Relaxed surfaces of GdNiO2 (C2/m)

Miller indices refer to the conventional cell with roughly a = 6.3 Å, b = 3.7 Å, c = 6.0 Å, beta = 108.3°. A slab's termination, or an adsorbate's site, needn't be the most stable one. Unless it was free, the lattice is the bulk crystal's, which may come from another functional.

A (001) slab (12 Gd, 12 Ni and 24 O atoms), relaxed in r2SCAN+U with the first 20 atoms held:
48
Lattice="6.3036 0 0 0 7.2176 0 0 0 32.3191" pbc="T T F"
Ni 5.921 0 13.336
Ni 2.769 1.804 13.336
Ni 5.921 3.609 13.336
Ni 2.769 5.413 13.336
O 5.796 0 15.144
O 2.644 1.804 15.144
O 5.796 3.609 15.144
O 2.644 5.413 15.144
Gd 1.591 0 16.16
Gd 4.743 1.804 16.16
Gd 1.591 3.609 16.16
Gd 4.743 5.413 16.16
O 3.69 0 17.175
O 0.538 1.804 17.175
O 3.69 3.609 17.175
O 0.538 5.413 17.175
Ni 3.565 0 18.983
Ni 0.413 1.804 18.983
Ni 3.565 3.609 18.983
Ni 0.413 5.413 18.983
Ni 2.08 5.327 8.533
Ni 6.279 6.52 8.544
O 1.706 7.073 9.237
O 4.938 1.81 9.474
O 1.815 3.727 9.461
O 5.061 5.481 9.511
Gd 0.721 1.843 10.277
Gd 3.938 3.602 10.359
Gd 3.937 0.069 10.452
Gd 0.738 5.367 10.984
O 6.016 0.101 11.537
O 2.782 1.811 11.491
O 5.983 3.495 11.538
O 2.944 5.442 11.551
O 0.238 1.833 20.768
O 3.469 3.71 20.782
O 0.4 5.42 20.828
O 3.503 7.104 20.781
Gd 2.444 1.758 21.335
Gd 5.549 3.677 21.867
Gd 2.461 5.451 22.042
Gd 5.548 7.211 21.96
O 4.425 1.872 22.808
O 4.548 5.419 22.845
O 1.367 0.119 22.858
O 1.476 3.465 23.082
Ni 1.102 1.718 23.786
Ni 3.207 2.911 23.775

A (22-3) slab (16 Gd, 16 Ni and 32 O atoms), relaxed in r2SCAN+U with the first 24 atoms held:
64
Lattice="3.6088 0 0 0 27.5226 0 0 0 25.3628" pbc="T T F"
Gd 1.804 7.781 10.923
Gd 0 21.543 10.923
O 0 9.217 11.207
O 1.804 22.978 11.207
Ni 0 4.791 11.57
Ni 1.804 18.553 11.57
O 0 0.366 11.933
O 1.804 14.127 11.933
Gd 1.804 1.801 12.216
Gd 0 15.563 12.216
O 0 3.237 12.5
O 1.804 16.998 12.5
Ni 1.804 12.573 12.863
Ni 0 26.334 12.863
O 1.804 8.147 13.226
O 0 21.908 13.226
Gd 0 9.582 13.509
Gd 1.804 23.344 13.509
O 1.804 11.018 13.793
O 0 24.779 13.793
Ni 1.804 6.592 14.156
Ni 0 20.354 14.156
O 1.804 2.167 14.519
O 0 15.928 14.519
O 1.804 4.675 8.19
O 0 18.437 8.19
Gd 0 5.95 8.444
Gd 1.804 19.712 8.444
O 1.804 7.519 8.581
Ni 1.804 9.416 8.567
O 0 21.28 8.581
Ni 0 23.178 8.567
Ni 1.804 3.063 9.026
Ni 0 16.825 9.026
O 0 12.35 9.468
O 1.804 26.111 9.468
Gd 1.804 13.682 9.742
Gd 0 27.443 9.742
O 1.804 1.425 9.863
Ni 0 10.581 9.926
O 0 15.186 9.863
Ni 1.804 24.342 9.926
O 0 6.347 10.625
O 1.804 20.109 10.625
Gd 0 3.559 14.923
Gd 1.804 17.32 14.923
O 1.804 5.038 15.061
O 0 18.799 15.061
Ni 1.804 0.55 15.369
Ni 0 14.312 15.369
O 0 9.923 15.83
O 1.804 23.684 15.83
Gd 1.804 11.497 15.98
Gd 0 25.259 15.98
O 0 12.73 16.249
O 1.804 26.491 16.249
Ni 0 8.34 16.726
Ni 1.804 22.102 16.726
O 0 4.045 17.066
O 1.804 17.806 17.066
Gd 1.804 5.394 17.281
Gd 0 19.155 17.281
O 0 6.808 17.598
O 1.804 20.569 17.598

A (22-3) slab (16 Gd, 16 Ni and 32 O atoms), relaxed in r2SCAN+U with the first 24 atoms held:
64
Lattice="3.6088 0 0 0 27.5226 0 0 0 25.3628" pbc="T T F"
Gd 1.804 7.781 10.923
Gd 0 21.543 10.923
O 0 9.217 11.207
O 1.804 22.978 11.207
Ni 0 4.791 11.57
Ni 1.804 18.553 11.57
O 0 0.366 11.933
O 1.804 14.127 11.933
Gd 1.804 1.801 12.216
Gd 0 15.563 12.216
O 0 3.237 12.5
O 1.804 16.998 12.5
Ni 1.804 12.573 12.863
Ni 0 26.334 12.863
O 1.804 8.147 13.226
O 0 21.908 13.226
Gd 0 9.582 13.509
Gd 1.804 23.344 13.509
O 1.804 11.018 13.793
O 0 24.779 13.793
Ni 1.804 6.592 14.156
Ni 0 20.354 14.156
O 1.804 2.167 14.519
O 0 15.928 14.519
O 1.804 4.592 8.166
O 0 18.353 8.166
Gd 0 5.893 8.447
Ni 1.804 9.276 8.411
Gd 1.804 19.655 8.447
Ni 0 23.037 8.411
O 1.804 7.401 8.549
O 0 21.162 8.549
Ni 1.804 2.999 9.004
Ni 0 16.761 9.003
O 0 12.301 9.61
O 1.804 26.063 9.61
Ni 0 10.432 9.686
Ni 1.804 24.193 9.686
Gd 1.804 13.612 9.769
Gd 0 27.374 9.769
O 1.804 1.39 9.862
O 0 15.152 9.862
O 0 6.334 10.622
O 1.804 20.095 10.622
Gd 0 3.567 14.929
Gd 1.804 17.328 14.929
O 1.804 5.039 15.06
O 0 18.801 15.061
Ni 1.804 0.555 15.375
Ni 0 14.316 15.375
O 0 9.925 15.833
O 1.804 23.687 15.833
Gd 1.804 11.477 15.983
Gd 0 25.238 15.983
O 0 12.729 16.238
O 1.804 26.491 16.238
Ni 0 8.343 16.733
Ni 1.804 22.104 16.733
O 0 4.044 17.065
O 1.804 17.805 17.065
Gd 1.804 5.405 17.286
Gd 0 19.167 17.286
O 0 6.803 17.601
O 1.804 20.564 17.601
